Relaxed structures from a DFT study of SiH4 adsorbed on Si-terminated C54-TiSi2(111)

They can include metastable forms and reference structures, such as a clean host or a free molecule. Learned potentials proposed many of the starting structures, and made any amorphous part.

A slab (H4Si49Ti24), relaxed in rev-vdW-DF2 with the first 30 atoms held:
77
Lattice="11.8869 0 0 -3.2621 11.4608 0 0 0 25" pbc="T T F"
Si 0.07 2.651 6
Si 6.014 2.651 6
Si 2.945 6.471 6
Si 8.889 6.471 6
Si -0.123 10.292 6
Si 5.82 10.292 6
Si 3.042 1.896 6.934
Si 8.986 1.896 6.934
Si -0.026 5.716 6.934
Si 5.917 5.716 6.934
Si 2.849 9.536 6.934
Si 8.792 9.536 6.934
Ti 5.072 0.384 7.256
Ti 11.016 0.384 7.256
Ti 2.004 4.204 7.256
Ti 7.947 4.204 7.256
Ti -1.065 8.024 7.256
Ti 4.879 8.024 7.256
Ti -0.968 3.448 8.19
Ti 4.975 3.448 8.19
Ti 1.907 7.269 8.19
Ti 7.85 7.269 8.19
Ti -1.162 11.089 8.19
Ti 4.782 11.089 8.19
Si 1.062 1.936 8.512
Si 7.005 1.936 8.512
Si 3.937 5.757 8.512
Si 9.88 5.757 8.512
Si 0.868 9.577 8.512
Si 6.812 9.577 8.512
Si 3.979 1.23 9.441
Si 9.943 1.217 9.452
Si 0.926 5.032 9.458
Si 6.868 5.029 9.459
Si -2.15 8.845 9.455
Si 3.804 8.85 9.461
Si 2.921 3.465 9.738
Si 8.862 3.456 9.726
Si -0.158 7.269 9.726
Si 5.8 7.276 9.742
Si 2.702 11.096 9.727
Si 8.678 11.099 9.736
Si -0.055 2.705 10.543
Si 5.884 2.681 10.527
Si 2.83 6.511 10.544
Si 8.76 6.52 10.546
Si -0.242 10.362 10.514
Si 5.744 10.363 10.523
Ti 1.981 1.186 11.125
Ti 7.95 1.191 11.129
Ti -1.079 5.006 11.119
Ti 4.868 4.992 11.143
Ti 1.778 8.811 11.107
Ti 7.747 8.829 11.146
Ti 10.87 0.459 11.888
Ti 1.854 4.268 11.899
Ti 7.821 4.28 11.89
Ti -1.216 8.081 11.898
Ti 4.744 8.083 11.907
Ti 4.947 0.438 11.968
Si 3.613 10.355 12.181
Si 3.79 2.735 12.26
Si 9.761 2.76 12.269
Si 0.737 6.564 12.25
Si 6.692 6.567 12.263
Si -2.321 10.408 12.277
Si 0.004 10.2 12.842
Si 0.211 2.603 12.903
Si 6.128 2.682 12.871
Si 3.067 6.45 12.906
Si 9.027 6.431 12.912
Si 5.93 10.265 12.892
H 2.681 11.222 13.382
Si 4.585 0.305 14.705
H 3.31 0.99 15.105
H 5.684 1.085 15.376
H 1.337 10.418 15.375

A slab (H4Si49Ti24), relaxed in rev-vdW-DF2 with the first 30 atoms held:
77
Lattice="11.8869 0 0 -3.2621 11.4608 0 0 0 25" pbc="T T F"
Si 0.07 2.651 6
Si 6.014 2.651 6
Si 2.945 6.471 6
Si 8.889 6.471 6
Si -0.123 10.292 6
Si 5.82 10.292 6
Si 3.042 1.896 6.934
Si 8.986 1.896 6.934
Si -0.026 5.716 6.934
Si 5.917 5.716 6.934
Si 2.849 9.536 6.934
Si 8.792 9.536 6.934
Ti 5.072 0.384 7.256
Ti 11.016 0.384 7.256
Ti 2.004 4.204 7.256
Ti 7.947 4.204 7.256
Ti -1.065 8.024 7.256
Ti 4.879 8.024 7.256
Ti -0.968 3.448 8.19
Ti 4.975 3.448 8.19
Ti 1.907 7.269 8.19
Ti 7.85 7.269 8.19
Ti -1.162 11.089 8.19
Ti 4.782 11.089 8.19
Si 1.062 1.936 8.512
Si 7.005 1.936 8.512
Si 3.937 5.757 8.512
Si 9.88 5.757 8.512
Si 0.868 9.577 8.512
Si 6.812 9.577 8.512
Si 3.997 1.212 9.458
Si 9.941 1.211 9.458
Si 0.929 5.031 9.458
Si 6.872 5.031 9.458
Si -2.139 8.851 9.459
Si 3.804 8.852 9.458
Si 2.92 3.453 9.735
Si 8.864 3.453 9.735
Si -0.148 7.273 9.736
Si 5.795 7.273 9.735
Si 2.726 11.093 9.733
Si 8.67 11.093 9.735
Si -0.049 2.703 10.538
Si 5.894 2.703 10.539
Si 2.825 6.522 10.537
Si 8.769 6.522 10.539
Si -0.243 10.344 10.538
Si 5.702 10.344 10.539
Ti 1.992 1.185 11.128
Ti 7.936 1.185 11.128
Ti -1.076 5.005 11.128
Ti 4.867 5.005 11.129
Ti 1.798 8.825 11.126
Ti 7.742 8.825 11.128
Ti 4.924 0.45 11.898
Ti 10.869 0.45 11.9
Ti 1.856 4.27 11.9
Ti 7.8 4.27 11.9
Ti -1.213 8.09 11.899
Ti 4.732 8.091 11.899
Si 3.617 10.393 12.249
Si 3.807 2.752 12.262
Si 9.751 2.752 12.262
Si 0.738 6.573 12.264
Si 6.682 6.572 12.262
Si -2.33 10.392 12.262
Si 0.199 2.607 12.898
Si 6.143 2.606 12.898
Si 3.073 6.428 12.895
Si 9.017 6.428 12.898
Si 0.006 10.245 12.897
Si 5.95 10.247 12.898
H 1.714 8.694 15.344
H 3.083 10.693 15.559
H 4.077 8.499 15.9
Si 2.846 9.319 16.088
H 2.51 9.393 17.538

A slab (H4Si49Ti24), relaxed in rev-vdW-DF2 with the first 30 atoms held:
77
Lattice="11.8869 0 0 -3.2621 11.4608 0 0 0 25" pbc="T T F"
Si 0.07 2.651 6
Si 6.014 2.651 6
Si 2.945 6.471 6
Si 8.889 6.471 6
Si -0.123 10.292 6
Si 5.82 10.292 6
Si 3.042 1.896 6.934
Si 8.986 1.896 6.934
Si -0.026 5.716 6.934
Si 5.917 5.716 6.934
Si 2.849 9.536 6.934
Si 8.792 9.536 6.934
Ti 5.072 0.384 7.256
Ti 11.016 0.384 7.256
Ti 2.004 4.204 7.256
Ti 7.947 4.204 7.256
Ti -1.065 8.024 7.256
Ti 4.879 8.024 7.256
Ti -0.968 3.448 8.19
Ti 4.975 3.448 8.19
Ti 1.907 7.269 8.19
Ti 7.85 7.269 8.19
Ti -1.162 11.089 8.19
Ti 4.782 11.089 8.19
Si 1.062 1.936 8.512
Si 7.005 1.936 8.512
Si 3.937 5.757 8.512
Si 9.88 5.757 8.512
Si 0.868 9.577 8.512
Si 6.812 9.577 8.512
Si -2.159 8.871 9.441
Si 3.993 1.209 9.459
Si 9.938 1.212 9.458
Si 0.929 5.03 9.461
Si 6.862 5.025 9.455
Si 3.805 8.857 9.452
Si 8.855 3.449 9.725
Si 2.925 3.456 9.742
Si -0.173 7.276 9.726
Si 5.803 7.279 9.736
Si 2.726 11.096 9.727
Si 8.671 11.105 9.738
Si -0.045 2.691 10.544
Si 5.885 2.7 10.546
Si 2.869 6.543 10.523
Si 8.77 6.542 10.514
Si -0.253 10.322 10.528
Si 5.695 10.346 10.543
Ti 1.993 1.172 11.143
Ti 7.933 1.186 11.119
Ti -1.097 4.99 11.107
Ti 4.872 5.009 11.146
Ti 1.813 8.832 11.129
Ti 7.731 8.826 11.126
Ti 10.866 0.448 11.9
Ti 4.946 0.46 11.89
Ti 1.869 4.263 11.906
Ti 7.795 4.261 11.898
Ti 4.732 8.099 11.888
Ti -1.19 8.077 11.969
Si 0.74 6.535 12.18
Si 3.817 2.747 12.263
Si 9.749 2.745 12.25
Si 6.69 6.587 12.277
Si -2.347 10.376 12.26
Si 3.623 10.401 12.269
Si 9.015 6.379 12.842
Si 0.192 2.63 12.906
Si 6.152 2.61 12.912
Si 3.056 6.443 12.892
Si 5.96 10.244 12.903
Si -0.009 10.322 12.872
H -0.196 7.402 13.383
Si -1.538 7.939 14.707
H 9.076 8.628 15.107
H -1.528 6.589 15.371
H -0.438 8.715 15.381

A slab (H4Si49Ti24), relaxed in rev-vdW-DF2 with the first 30 atoms held:
77
Lattice="11.8869 0 0 -3.2621 11.4608 0 0 0 25" pbc="T T F"
Si 0.07 2.651 6
Si 6.014 2.651 6
Si 2.945 6.471 6
Si 8.889 6.471 6
Si -0.123 10.292 6
Si 5.82 10.292 6
Si 3.042 1.896 6.934
Si 8.986 1.896 6.934
Si -0.026 5.716 6.934
Si 5.917 5.716 6.934
Si 2.849 9.536 6.934
Si 8.792 9.536 6.934
Ti 5.072 0.384 7.256
Ti 11.016 0.384 7.256
Ti 2.004 4.204 7.256
Ti 7.947 4.204 7.256
Ti -1.065 8.024 7.256
Ti 4.879 8.024 7.256
Ti -0.968 3.448 8.19
Ti 4.975 3.448 8.19
Ti 1.907 7.269 8.19
Ti 7.85 7.269 8.19
Ti -1.162 11.089 8.19
Ti 4.782 11.089 8.19
Si 1.062 1.936 8.512
Si 7.005 1.936 8.512
Si 3.937 5.757 8.512
Si 9.88 5.757 8.512
Si 0.868 9.577 8.512
Si 6.812 9.577 8.512
Si 3.997 1.212 9.458
Si 9.941 1.211 9.458
Si 0.929 5.031 9.458
Si 6.872 5.031 9.458
Si -2.139 8.851 9.459
Si 3.804 8.852 9.458
Si 2.92 3.453 9.735
Si 8.864 3.453 9.735
Si -0.148 7.272 9.736
Si 5.795 7.273 9.735
Si 2.726 11.093 9.733
Si 8.67 11.093 9.735
Si -0.049 2.703 10.538
Si 5.894 2.703 10.539
Si 2.825 6.522 10.536
Si 8.769 6.522 10.539
Si -0.243 10.343 10.538
Si 5.702 10.344 10.539
Ti 1.992 1.185 11.128
Ti 7.936 1.184 11.129
Ti -1.076 5.005 11.128
Ti 4.867 5.005 11.129
Ti 1.798 8.824 11.126
Ti 7.743 8.825 11.128
Ti 4.924 0.45 11.898
Ti 10.869 0.45 11.9
Ti 1.856 4.27 11.9
Ti 7.8 4.27 11.9
Ti -1.213 8.09 11.899
Ti 4.732 8.091 11.899
Si 3.807 2.752 12.262
Si 9.751 2.752 12.262
Si 0.738 6.573 12.264
Si 6.682 6.572 12.262
Si -2.33 10.392 12.262
Si 3.617 10.393 12.25
Si 0.199 2.607 12.898
Si 6.143 2.605 12.898
Si 3.073 6.428 12.894
Si 9.017 6.428 12.898
Si 0.007 10.245 12.897
Si 5.95 10.247 12.898
H 1.707 8.651 15.345
H 3.126 10.617 15.556
H 4.06 8.399 15.92
Si 2.85 9.252 16.093
H 2.504 9.344 17.54

A slab (H4Si49Ti24), relaxed in rev-vdW-DF2 with the first 30 atoms held:
77
Lattice="11.8869 0 0 -3.2621 11.4608 0 0 0 25" pbc="T T F"
Si 0.07 2.651 6
Si 6.014 2.651 6
Si 2.945 6.471 6
Si 8.889 6.471 6
Si -0.123 10.292 6
Si 5.82 10.292 6
Si 3.042 1.896 6.934
Si 8.986 1.896 6.934
Si -0.026 5.716 6.934
Si 5.917 5.716 6.934
Si 2.849 9.536 6.934
Si 8.792 9.536 6.934
Ti 5.072 0.384 7.256
Ti 11.016 0.384 7.256
Ti 2.004 4.204 7.256
Ti 7.947 4.204 7.256
Ti -1.065 8.024 7.256
Ti 4.879 8.024 7.256
Ti -0.968 3.448 8.19
Ti 4.975 3.448 8.19
Ti 1.907 7.269 8.19
Ti 7.85 7.269 8.19
Ti -1.162 11.089 8.19
Ti 4.782 11.089 8.19
Si 1.062 1.936 8.512
Si 7.005 1.936 8.512
Si 3.937 5.757 8.512
Si 9.88 5.757 8.512
Si 0.868 9.577 8.512
Si 6.812 9.577 8.512
Si 9.922 1.231 9.441
Si 3.999 1.217 9.452
Si 0.924 5.029 9.459
Si 6.87 5.032 9.458
Si 3.793 8.845 9.455
Si -2.139 8.85 9.461
Si 2.919 3.456 9.726
Si 8.864 3.465 9.739
Si -0.143 7.276 9.742
Si 5.786 7.269 9.725
Si 2.734 11.099 9.736
Si 8.645 11.096 9.727
Si -0.059 2.681 10.528
Si 5.889 2.705 10.543
Si 2.817 6.52 10.546
Si 8.774 6.511 10.544
Si -0.199 10.364 10.523
Si 5.702 10.363 10.514
Ti 2.007 1.191 11.129
Ti 7.924 1.187 11.125
Ti -1.076 4.992 11.144
Ti 4.864 5.006 11.119
Ti 1.803 8.829 11.147
Ti 7.722 8.811 11.107
Ti 4.926 0.459 11.889
Ti 1.877 4.28 11.89
Ti 7.798 4.268 11.9
Ti -1.199 8.083 11.907
Ti 4.727 8.08 11.898
Ti 10.89 0.437 11.969
Si 6.68 6.565 12.25
Si -2.33 10.355 12.181
Si 9.734 2.735 12.261
Si 3.817 2.761 12.269
Si 0.748 6.567 12.263
Si 3.624 10.408 12.276
Si 5.949 10.195 12.841
Si 6.154 2.604 12.903
Si 0.185 2.681 12.872
Si 3.084 6.43 12.913
Si 9.01 6.451 12.906
Si -0.014 10.265 12.892
H 8.627 11.222 13.38
Si 10.524 0.288 14.705
H 9.248 0.968 15.112
H -0.264 1.066 15.38
H 7.283 10.396 15.365
